Relaxed structures: P4/mmm CoPt(001) on F-43m CdS(100)

5 cells of CoPt(001) on 2 of CdS(100), with [2-10] along [001]; the film is strained by −1.9% and −1.9% in the plane and +2.1% along its normal. The learned potential PET-MAD placed the film on the substrate, for up to three pairs of terminations. DFT then relaxed up to 6 Å on each side of the interface, with the rest of the substrate held and the rest of the film rigid, and the same atoms of each slab alone.

The interface (16 Cd, 20 Co, 20 Pt and 16 S atoms), relaxed in r2SCAN+rVV10:
72
Lattice="4.1451 4.1451 0 -4.1451 4.1451 0 0 0 50.4" pbc="T T F"
Cd 0.002 8.282 7.418
S -1.817 4.143 7.619
S 1.823 4.144 7.623
Cd -2.072 2.071 9.112
Cd -2.072 6.214 9.11
S 0.001 2.061 10.595
S 0 6.23 10.595
Cd 0 0 12.045
Cd 0 4.145 12.045
S -2.072 4.145 13.51
S 2.072 4.145 13.51
Cd -2.072 2.072 14.976
Cd 2.073 2.073 14.976
S 0 2.072 16.441
S 0 6.218 16.441
Cd 0 0 17.907
Cd 0 4.145 17.907
S -2.072 4.145 19.372
S 2.072 4.145 19.372
Cd -2.072 2.072 20.838
Cd 2.072 2.072 20.838
S 0 2.072 22.303
S 0 6.218 22.303
Cd 0 0 23.769
Cd 0 4.145 23.769
S 2.07 3.928 25.215
S -2.071 4.355 25.218
Cd 2.071 6.213 26.139
Cd 2.102 3.454 27.738
Cd -2.129 4.821 27.743
S 0.577 6.56 28.336
S -0.611 1.716 28.354
Co 0.9 2.497 29.83
Co -1.681 3.254 29.8
Co 4.132 4.134 29.832
Co 1.657 5.018 29.799
Co -0.913 5.768 29.833
Pt -0.833 1.651 31.727
Pt 2.48 3.313 31.699
Pt -0.009 4.134 31.654
Pt -2.499 4.954 31.698
Pt 0.815 6.618 31.725
Co 0.821 2.481 33.591
Co -1.661 3.317 33.6
Co 4.135 4.134 33.598
Co 1.642 4.952 33.599
Co -0.841 5.788 33.59
Pt -0.839 1.647 35.483
Pt 2.477 3.305 35.483
Pt -0.01 4.134 35.483
Pt -2.497 4.963 35.483
Pt 0.819 6.621 35.483
Co 0.819 2.476 37.377
Co -1.668 3.305 37.377
Co 1.648 4.963 37.377
Co -0.839 5.792 37.377
Co -0.01 8.279 37.377
Pt -0.839 1.647 39.271
Pt 2.477 3.305 39.271
Pt -0.01 4.134 39.271
Pt -2.497 4.963 39.271
Pt 0.819 6.621 39.271
Co 0.819 2.476 41.165
Co -1.668 3.305 41.165
Co 1.648 4.963 41.165
Co -0.839 5.792 41.165
Co -0.01 8.279 41.165
Pt -0.839 1.647 43.059
Pt 2.477 3.305 43.059
Pt -0.01 4.134 43.059
Pt -2.497 4.963 43.059
Pt 0.819 6.621 43.059

The strained slab of P4/mmm CoPt(001) alone (20 Co and 20 Pt atoms), relaxed in r2SCAN+rVV10:
40
Lattice="4.1451 4.1451 0 -4.1451 4.1451 0 0 0 26.88" pbc="T T F"
Co 0.8 2.455 6.841
Co -1.687 3.324 6.841
Co 1.669 4.942 6.841
Co -0.818 5.811 6.841
Co -0.009 8.278 6.825
Pt -0.84 1.646 8.698
Pt 2.478 3.303 8.698
Pt -0.009 4.133 8.703
Pt -2.496 4.963 8.698
Pt 0.821 6.62 8.698
Co 0.815 2.471 10.593
Co -1.671 3.309 10.593
Co 1.653 4.957 10.592
Co -0.833 5.795 10.593
Co -0.009 8.278 10.6
Pt -0.838 1.646 12.493
Pt 2.478 3.304 12.493
Pt -0.009 4.133 12.493
Pt -2.496 4.962 12.493
Pt 0.82 6.62 12.493
Co 0.82 2.475 14.387
Co -1.667 3.304 14.387
Co 1.649 4.962 14.387
Co -0.838 5.791 14.387
Co -0.009 8.278 14.387
Pt -0.838 1.646 16.281
Pt 2.478 3.304 16.281
Pt -0.009 4.133 16.281
Pt -2.496 4.962 16.281
Pt 0.82 6.62 16.281
Co 0.82 2.475 18.175
Co -1.667 3.304 18.175
Co 1.649 4.962 18.175
Co -0.838 5.791 18.175
Co -0.009 8.278 18.175
Pt -0.838 1.646 20.069
Pt 2.478 3.304 20.069
Pt -0.009 4.133 20.069
Pt -2.496 4.962 20.069
Pt 0.82 6.62 20.069

The interface (16 Cd, 20 Co, 20 Pt and 16 S atoms), relaxed in r2SCAN+rVV10:
72
Lattice="4.1451 4.1451 0 -4.1451 4.1451 0 0 0 51.2" pbc="T T F"
S 1.972 4.136 6.817
Cd 2.097 2.537 8.575
Cd 2.101 5.748 8.564
S 0.008 2.068 9.978
S 0.016 6.221 9.975
Cd -0.021 4.146 11.447
Cd -4.126 4.144 11.452
S -2.072 4.145 12.905
S 2.072 4.145 12.905
Cd -2.072 2.072 14.37
Cd 2.073 2.073 14.37
S 0 2.072 15.836
S 0 6.218 15.836
Cd 0 0 17.301
Cd 0 4.145 17.301
S -2.072 4.145 18.767
S 2.072 4.145 18.767
Cd -2.072 2.072 20.232
Cd 2.072 2.072 20.232
S 0 2.072 21.698
S 0 6.218 21.698
Cd 0 0 23.163
Cd 0 4.145 23.163
S -2.072 4.145 24.629
S 2.072 4.145 24.629
Cd -2.025 6.183 26.071
Cd 1.999 6.255 26.057
S -0.023 2.056 27.431
S 0.004 6.149 27.576
Cd 3.536 4.165 28.848
Cd 0.558 3.972 28.984
S -2.094 4.42 29.851
Co 1.292 2.043 31.165
Co -1.175 2.776 31.188
Co 2.118 4.454 31.163
Co -0.371 5.295 31.222
Co 0.437 7.749 31.233
Pt -0.364 1.149 33.042
Pt 0.462 3.633 33.074
Pt 1.295 6.115 33.053
Pt -1.196 6.95 33.075
Pt -2.026 4.464 33.155
Co 1.284 1.979 34.984
Co -1.191 2.788 34.977
Co 2.123 4.466 34.974
Co -0.347 5.298 34.978
Co 0.449 7.776 34.975
Pt -0.366 1.145 36.866
Pt 0.463 3.632 36.866
Pt -2.024 4.461 36.866
Pt 1.292 6.119 36.866
Pt -1.195 6.948 36.866
Co 1.292 1.974 38.76
Co -1.195 2.803 38.76
Co 2.121 4.461 38.76
Co -0.366 5.29 38.76
Co 0.463 7.777 38.76
Pt -0.366 1.145 40.654
Pt 0.463 3.632 40.654
Pt -2.024 4.461 40.654
Pt 1.292 6.119 40.654
Pt -1.195 6.948 40.654
Co 1.292 1.974 42.548
Co -1.195 2.803 42.548
Co 2.121 4.461 42.548
Co -0.366 5.29 42.548
Co 0.463 7.777 42.548
Pt -0.366 1.145 44.443
Pt 0.463 3.632 44.443
Pt -2.024 4.461 44.443
Pt 1.292 6.119 44.443
Pt -1.195 6.948 44.443

The interface (16 Cd, 20 Co, 20 Pt and 16 S atoms), relaxed in r2SCAN+rVV10:
72
Lattice="4.1451 4.1451 0 -4.1451 4.1451 0 0 0 51.2" pbc="T T F"
S 1.972 4.136 6.718
Cd 2.097 2.537 8.476
Cd 2.101 5.748 8.464
S 0.008 2.068 9.879
S 0.016 6.221 9.876
Cd -0.021 4.146 11.348
Cd -4.126 4.144 11.353
S -2.072 4.145 12.806
S 2.072 4.145 12.806
Cd -2.072 2.072 14.271
Cd 2.073 2.073 14.271
S 0 2.072 15.737
S 0 6.218 15.737
Cd 0 0 17.202
Cd 0 4.145 17.202
S -2.072 4.145 18.668
S 2.072 4.145 18.668
Cd -2.072 2.072 20.133
Cd 2.072 2.072 20.133
S 0 2.072 21.599
S 0 6.218 21.599
Cd 0 0 23.064
Cd 0 4.145 23.064
S -2.072 4.145 24.53
S 2.072 4.145 24.53
Cd -2.029 6.184 25.988
Cd 2.027 6.254 25.976
S -0.01 2.079 27.392
S 0.016 6.161 27.494
Cd 3.573 4.155 28.794
Cd 0.601 3.998 28.949
S -2.052 4.546 29.801
Pt 1.305 2.111 31.235
Pt -1.153 2.897 31.235
Pt 2.155 4.579 31.202
Pt -3.667 3.722 31.328
Pt -0.327 5.425 31.282
Co -0.359 1.276 33.102
Co 0.506 3.742 33.099
Co -1.989 4.579 33.131
Co 1.338 6.194 33.109
Co -1.178 7.081 33.117
Pt 1.32 2.088 35.011
Pt -1.164 2.917 35.012
Pt -3.652 3.744 35.007
Pt 2.151 4.575 35.022
Pt -0.337 5.404 35.012
Co -0.337 1.258 36.897
Co 0.492 3.745 36.897
Co -1.995 4.574 36.897
Co 1.321 6.233 36.897
Co -1.166 7.061 36.897
Pt 1.321 2.087 38.791
Pt -1.166 2.917 38.791
Pt -3.653 3.745 38.791
Pt 2.15 4.574 38.791
Pt -0.337 5.404 38.791
Co -0.337 1.258 40.685
Co 0.492 3.745 40.685
Co -1.995 4.574 40.685
Co 1.321 6.233 40.685
Co -1.166 7.061 40.685
Pt 1.321 2.087 42.579
Pt -1.166 2.917 42.579
Pt -3.653 3.745 42.579
Pt 2.15 4.574 42.579
Pt -0.337 5.404 42.579
Co -0.337 1.258 44.473
Co 0.492 3.745 44.473
Co -1.995 4.574 44.473
Co 1.321 6.233 44.473
Co -1.166 7.061 44.473

The strained slab of P4/mmm CoPt(001) alone (20 Co and 20 Pt atoms), relaxed in r2SCAN+rVV10:
40
Lattice="4.1451 4.1451 0 -4.1451 4.1451 0 0 0 26.88" pbc="T T F"
Pt 1.323 2.087 6.874
Pt -1.164 2.916 6.874
Pt -3.652 3.745 6.874
Pt 2.152 4.574 6.874
Pt -0.336 5.403 6.874
Co -0.336 1.258 8.684
Co 0.493 3.745 8.684
Co -1.994 4.574 8.684
Co 1.322 6.232 8.684
Co -1.165 7.061 8.684
Pt 1.322 2.087 10.615
Pt -1.165 2.916 10.615
Pt -3.652 3.745 10.615
Pt 2.151 4.574 10.615
Pt -0.336 5.403 10.615
Co -0.336 1.258 12.493
Co 0.493 3.745 12.493
Co -1.994 4.574 12.493
Co 1.322 6.232 12.493
Co -1.165 7.061 12.493
Pt 1.322 2.087 14.387
Pt -1.165 2.916 14.387
Pt -3.652 3.745 14.387
Pt 2.151 4.574 14.387
Pt -0.336 5.403 14.387
Co -0.336 1.258 16.281
Co 0.493 3.745 16.281
Co -1.994 4.574 16.281
Co 1.322 6.232 16.281
Co -1.165 7.061 16.281
Pt 1.322 2.087 18.175
Pt -1.165 2.916 18.175
Pt -3.652 3.745 18.175
Pt 2.151 4.574 18.175
Pt -0.336 5.403 18.175
Co -0.336 1.258 20.069
Co 0.493 3.745 20.069
Co -1.994 4.574 20.069
Co 1.322 6.232 20.069
Co -1.165 7.061 20.069
